Relaxed structures: P63/mmc Co(0001) on R-3c Ga2O3(0001)

4 cells of Co(0001) on 1 of Ga2O3(0001), with [1-210] along [1-210]; the film is strained by +1.1% and +1.1% in the plane and −1.2% along its normal. The learned potential PET-MAD placed the film on the substrate, for up to three pairs of terminations. DFT then relaxed up to 6 Å on each side of the interface, with the rest of the substrate held and the rest of the film rigid, and the same atoms of each slab alone.

The interface (Co24Ga16O24), relaxed in r2SCAN+rVV10:
64
Lattice="4.9855 0 0 -2.4927 4.3175 0 0 0 43.2" pbc="T T F"
Ga 0 2.878 7.547
O 1.554 0.06 7.682
O 4.155 1.317 7.683
O 1.766 2.94 7.681
Ga 2.492 1.438 8.571
Ga 4.985 0 8.924
O 3.268 0.106 9.921
O 0.952 1.434 9.922
O 3.258 2.776 9.921
Ga -0.001 2.879 10.778
Ga 2.493 1.44 11.341
O -0.756 1.568 12.171
O 1.513 2.878 12.171
O -0.756 4.188 12.171
Ga 0 0 12.996
Ga 0 2.878 13.584
O 3.473 0 14.408
O 0.756 1.31 14.408
O -1.736 3.008 14.408
Ga 2.493 1.439 15.233
Ga 0 0 15.821
O 1.736 0.129 16.645
O 4.005 1.439 16.645
O 1.736 2.749 16.645
Ga 0 2.878 17.47
Ga 2.493 1.439 18.058
O 0.754 1.567 18.875
O -1.512 2.882 18.875
O 0.76 4.187 18.875
Ga 0.001 0 19.685
Ga 0.002 2.879 20.288
O 1.538 0.011 21.117
O 4.21 1.324 21.117
O 1.737 2.983 21.118
Ga 2.496 1.44 22.092
Ga 0.003 0.001 22.439
O 3.323 0.133 23.357
O 0.951 1.378 23.351
O 3.217 2.81 23.354
Ga 0.005 2.878 23.798
Co 2.615 0.044 25.828
Co 1.272 2.103 25.842
Co -1.271 2.234 25.847
Co 0.046 0.027 25.852
Co -1.181 3.626 27.748
Co 1.304 3.601 27.747
Co 0.036 1.459 27.75
Co 2.543 1.452 27.755
Co 0.022 0.035 29.794
Co 2.518 0.033 29.797
Co -1.224 2.195 29.795
Co 1.268 2.191 29.796
Co 0.032 1.468 31.75
Co 2.525 1.468 31.75
Co -1.214 3.627 31.75
Co 1.278 3.627 31.75
Co 0.032 0.029 33.728
Co 2.525 0.029 33.728
Co -1.214 2.188 33.728
Co 1.278 2.188 33.728
Co 0.032 1.468 35.706
Co 2.525 1.468 35.706
Co -1.214 3.627 35.706
Co 1.278 3.627 35.706

The strained slab of P63/mmc Co(0001) alone (Co24), relaxed in r2SCAN+rVV10:
24
Lattice="4.9855 0 0 -2.4927 4.3175 0 0 0 23.04" pbc="T T F"
Co 0.051 0.024 6.594
Co 2.544 0.024 6.594
Co -1.195 2.182 6.594
Co 1.298 2.182 6.594
Co 0.064 1.456 8.502
Co 2.556 1.456 8.502
Co -1.183 3.614 8.502
Co 1.31 3.614 8.502
Co 0.035 0.033 10.552
Co 2.527 0.033 10.552
Co -1.212 2.192 10.552
Co 1.281 2.192 10.552
Co 0.046 1.466 12.509
Co 2.538 1.466 12.509
Co -1.201 3.625 12.509
Co 1.292 3.625 12.509
Co 0.046 0.027 14.486
Co 2.538 0.027 14.486
Co -1.201 2.186 14.486
Co 1.292 2.186 14.486
Co 0.046 1.466 16.464
Co 2.538 1.466 16.464
Co -1.201 3.625 16.464
Co 1.292 3.625 16.464
